Relaxed structures: P4/nmm TmOI(001) on Fddd RuAl2(001)

6 cells of TmOI(001) on 5 of RuAl2(001), with [010] along [010]; the film is strained by +3.3% and +1.7% in the plane and −3.5% along its normal. The learned potential PET-MAD placed the film on the substrate, for up to three pairs of terminations. DFT then relaxed up to 6 Å on each side of the interface, with the rest of the substrate held and the rest of the film rigid, and the same atoms of each slab alone.

The interface (110 Al, 24 I, 24 O, 55 Ru and 24 Tm atoms), relaxed in r2SCAN+rVV10:
237
Lattice="6.8574 4.0471 0 -9.3999 8.0941 0 0 0 53.76" pbc="T T F"
Al -1.258 3.387 6.927
Al 3.365 3.387 6.927
Al -3.526 4.701 6.93
Al 1.097 4.701 6.93
Al 5.72 4.701 6.93
Al -8.269 7.434 6.927
Al -3.647 7.434 6.927
Al 0.976 7.434 6.927
Al -5.914 8.748 6.93
Al -1.291 8.748 6.93
Ru 1.117 2.02 7.129
Ru -5.894 6.067 7.129
Ru -1.272 6.067 7.129
Ru 3.351 6.067 7.129
Ru -3.66 10.114 7.129
Al -0.036 2.719 9.195
Al 4.587 2.719 9.195
Al -4.752 5.369 9.197
Al -0.129 5.369 9.197
Al 4.494 5.369 9.197
Al -7.048 6.766 9.195
Al -2.425 6.766 9.195
Al 2.198 6.767 9.195
Al -7.14 9.416 9.197
Al -2.517 9.416 9.197
Ru -2.391 4.043 9.274
Ru 2.232 4.043 9.274
Ru -4.779 8.09 9.274
Ru -0.156 8.09 9.274
Ru -2.545 12.137 9.274
Al -0.057 1.334 11.402
Al -2.333 2.709 11.402
Al 2.29 2.709 11.402
Ru -0.078 4.045 11.431
Ru 4.545 4.045 11.431
Al -2.446 5.381 11.402
Al 2.177 5.381 11.402
Al -4.721 6.756 11.402
Al -0.098 6.756 11.402
Ru -7.09 8.092 11.431
Ru -2.467 8.092 11.431
Ru 2.156 8.092 11.431
Al -4.834 9.428 11.402
Al -0.211 9.428 11.402
Al -2.487 10.803 11.402
Al 1.172 0.692 13.592
Ru -1.194 2.023 13.592
Ru 3.429 2.024 13.592
Al -3.56 3.356 13.592
Al 1.063 3.356 13.592
Al 5.686 3.356 13.592
Al -1.217 4.739 13.592
Al 3.406 4.739 13.592
Ru -3.583 6.071 13.592
Ru 1.04 6.071 13.592
Al -5.949 7.403 13.592
Al -1.326 7.403 13.592
Al -3.605 8.786 13.592
Al 1.018 8.786 13.592
Ru -1.348 10.118 13.592
Ru 1.117 2.024 15.785
Al -1.249 3.356 15.785
Al 3.374 3.356 15.785
Al -3.528 4.739 15.785
Al 1.095 4.739 15.785
Al 5.717 4.739 15.785
Ru -5.894 6.071 15.785
Ru -1.271 6.071 15.785
Ru 3.352 6.071 15.785
Al -8.26 7.403 15.785
Al -3.637 7.403 15.785
Al 0.986 7.403 15.785
Al -5.917 8.786 15.785
Al -1.294 8.786 15.785
Ru -3.66 10.118 15.785
Ru 0 0 17.979
Al 2.257 1.332 17.979
Al -0.023 2.715 17.979
Al 4.6 2.715 17.979
Ru -2.389 4.047 17.979
Ru 2.234 4.047 17.979
Al -4.754 5.379 17.979
Al -0.132 5.379 17.979
Al 4.492 5.379 17.979
Al -7.034 6.762 17.979
Al -2.411 6.762 17.979
Al 2.212 6.762 17.979
Ru -4.777 8.094 17.979
Ru -0.154 8.094 17.979
Al -2.52 9.426 17.979
Al -0.054 1.332 20.172
Al -2.334 2.715 20.172
Al 2.289 2.715 20.172
Ru -4.7 4.047 20.172
Ru -0.077 4.047 20.172
Ru 4.546 4.047 20.172
Al -2.443 5.379 20.172
Al 2.18 5.379 20.172
Al -4.723 6.762 20.172
Al -0.1 6.762 20.172
Ru -7.088 8.094 20.172
Ru -2.466 8.094 20.172
Al -4.831 9.426 20.172
Al -0.209 9.426 20.172
Al -2.488 10.809 20.172
Al 1.172 0.692 22.365
Ru -1.194 2.023 22.365
Ru 3.429 2.024 22.365
Al -3.56 3.356 22.365
Al 1.063 3.356 22.365
Al 5.686 3.356 22.365
Al -1.217 4.739 22.365
Al 3.406 4.739 22.365
Ru -3.583 6.071 22.365
Ru 1.04 6.071 22.365
Al -5.949 7.403 22.365
Al -1.326 7.403 22.365
Al -3.605 8.786 22.365
Al 1.018 8.786 22.365
Ru -1.348 10.118 22.365
Al 0.989 7.403 24.548
Al -5.92 8.785 24.548
Ru 1.115 2.028 24.559
Al -1.249 3.357 24.554
Al 3.377 3.356 24.56
Al -3.529 4.743 24.562
Al 1.092 4.738 24.56
Al 5.718 4.737 24.555
Ru -5.894 6.071 24.553
Ru -1.267 6.067 24.558
Ru 3.354 6.067 24.559
Al -8.26 7.398 24.562
Al -3.643 7.405 24.554
Al -1.288 8.783 24.554
Ru -3.665 10.122 24.558
Ru -2.378 4.046 26.749
Ru 6.847 4.048 26.748
Al -2.405 6.762 26.739
Al 2.216 6.784 26.742
Ru -4.806 8.099 26.731
Ru -0.126 8.089 26.731
Al -7.147 9.405 26.742
Al -2.527 9.426 26.739
Al -0.023 2.715 26.754
Ru 2.235 4.047 26.755
Al -4.753 5.397 26.77
Al -0.116 5.391 26.776
Al 4.492 5.38 26.755
Al -7.036 6.744 26.77
Al -4.814 10.798 26.776
Ru -2.466 8.094 28.822
Al -0.024 1.303 28.943
Al -2.365 2.744 28.945
Al 2.317 2.702 28.938
Ru -0.061 4 28.947
Ru -4.69 4.052 28.948
Ru 4.528 4.094 28.948
Al 2.152 5.392 28.938
Ru -7.099 8.089 28.948
Al -2.408 5.38 28.966
Al -4.709 6.79 28.98
Al -0.154 6.8 28.987
Al -4.778 9.388 28.987
Al -0.223 9.398 28.98
Al -2.524 10.809 28.965
I 4.12 4.774 31.849
I 0.368 3.314 31.85
I -4.819 4.249 31.891
I -6.963 7.882 31.891
I -1.513 6.469 32.199
I -3.409 9.705 32.198
Tm -0.203 0.298 33.867
Tm 3.269 2.349 33.87
Tm -2.174 3.737 33.867
Tm 1.212 5.734 33.87
Tm -4.149 7.091 33.918
Tm -0.77 9.085 33.917
O 1.519 1.347 34.831
O -1.188 2.017 34.848
O 2.962 6.735 34.831
O 4.944 3.377 34.915
O 2.241 4.041 34.851
O -0.463 4.705 34.916
O -3.188 5.38 34.926
O -5.888 6.064 34.852
O 0.262 7.416 34.924
O -5.181 8.76 34.924
O -1.732 10.795 34.926
O -2.46 8.088 34.975
Tm 0.535 3.013 35.884
Tm -4.89 4.373 35.909
Tm 3.946 5.069 35.884
Tm -1.458 6.391 35.937
Tm -6.886 7.756 35.909
Tm -3.461 9.786 35.936
I -0.193 0.33 37.777
I 3.236 2.353 37.777
I -2.183 3.702 37.777
I 1.245 5.726 37.777
I -4.174 7.075 37.777
I -0.745 9.099 37.777
I 0.526 3.03 40.854
I -4.893 4.379 40.854
I 3.954 5.053 40.854
I -1.465 6.402 40.854
I -6.884 7.751 40.854
I -3.455 9.775 40.854
Tm -0.192 0.332 42.714
Tm 3.237 2.356 42.714
Tm -2.182 3.705 42.714
Tm 1.247 5.728 42.714
Tm -4.173 7.077 42.714
Tm -0.744 9.101 42.714
O 1.522 1.341 43.784
O -1.187 2.016 43.799
O 4.951 3.365 43.784
O 2.241 4.04 43.799
O -0.469 4.714 43.784
O -3.178 5.389 43.799
O -5.888 6.063 43.784
O 2.96 6.737 43.784
O 0.251 7.412 43.799
O -2.459 8.086 43.784
O -5.168 8.761 43.799
O -1.74 10.785 43.799
Tm 0.526 3.028 44.866
Tm -4.893 4.377 44.866
Tm 3.954 5.051 44.866
Tm -1.465 6.4 44.866
Tm -6.884 7.749 44.866
Tm -3.455 9.773 44.866
I -0.198 0.325 46.767
I 3.23 2.349 46.767
I -2.189 3.698 46.767
I 1.24 5.721 46.767
I -4.179 7.07 46.767
I -0.75 9.094 46.767

The strained slab of P4/nmm TmOI(001) alone (24 I, 24 O and 24 Tm atoms), relaxed in r2SCAN+rVV10:
72
Lattice="6.8574 4.0471 0 -9.3999 8.0941 0 0 0 28" pbc="T T F"
I 0.527 3.021 6.689
I -4.89 4.372 6.689
I 3.955 5.045 6.689
I -1.462 6.395 6.689
I -6.882 7.744 6.689
I -3.453 9.767 6.689
Tm -0.19 0.326 8.57
Tm 3.239 2.35 8.57
Tm -2.18 3.699 8.57
Tm 1.249 5.723 8.57
Tm -4.17 7.072 8.57
Tm -0.742 9.095 8.57
O 1.525 1.338 9.577
O -1.185 2.012 9.593
O 4.953 3.361 9.577
O 2.244 4.036 9.593
O -0.466 4.71 9.577
O -3.175 5.385 9.593
O -5.885 6.059 9.577
O 2.963 6.734 9.577
O 0.253 7.408 9.593
O -2.456 8.083 9.577
O -5.166 8.757 9.593
O -1.737 10.781 9.593
Tm 0.529 3.024 10.599
Tm -4.89 4.373 10.599
Tm 3.958 5.048 10.599
Tm -1.461 6.397 10.599
Tm -6.88 7.746 10.599
Tm -3.451 9.769 10.599
I -0.191 0.325 12.478
I 3.238 2.348 12.478
I -2.181 3.697 12.478
I 1.248 5.721 12.478
I -4.171 7.07 12.478
I -0.743 9.093 12.478
I 0.528 3.024 15.555
I -4.891 4.373 15.555
I 3.957 5.048 15.555
I -1.462 6.397 15.555
I -6.881 7.746 15.555
I -3.453 9.77 15.555
Tm -0.189 0.327 17.415
Tm 3.239 2.351 17.415
Tm -2.18 3.7 17.415
Tm 1.249 5.723 17.415
Tm -4.17 7.072 17.415
Tm -0.742 9.096 17.415
O 1.524 1.336 18.485
O -1.185 2.011 18.5
O 4.953 3.36 18.485
O 2.244 4.035 18.5
O -0.466 4.709 18.485
O -3.176 5.383 18.5
O -5.885 6.058 18.485
O 2.962 6.732 18.485
O 0.253 7.407 18.5
O -2.457 8.081 18.485
O -5.166 8.756 18.5
O -1.737 10.78 18.5
Tm 0.528 3.023 19.567
Tm -4.891 4.372 19.567
Tm 3.957 5.046 19.567
Tm -1.463 6.395 19.567
Tm -6.882 7.744 19.567
Tm -3.453 9.768 19.567
I -0.196 0.32 21.468
I 3.233 2.344 21.468
I -2.186 3.693 21.468
I 1.242 5.716 21.468
I -4.177 7.065 21.468
I -0.748 9.089 21.468
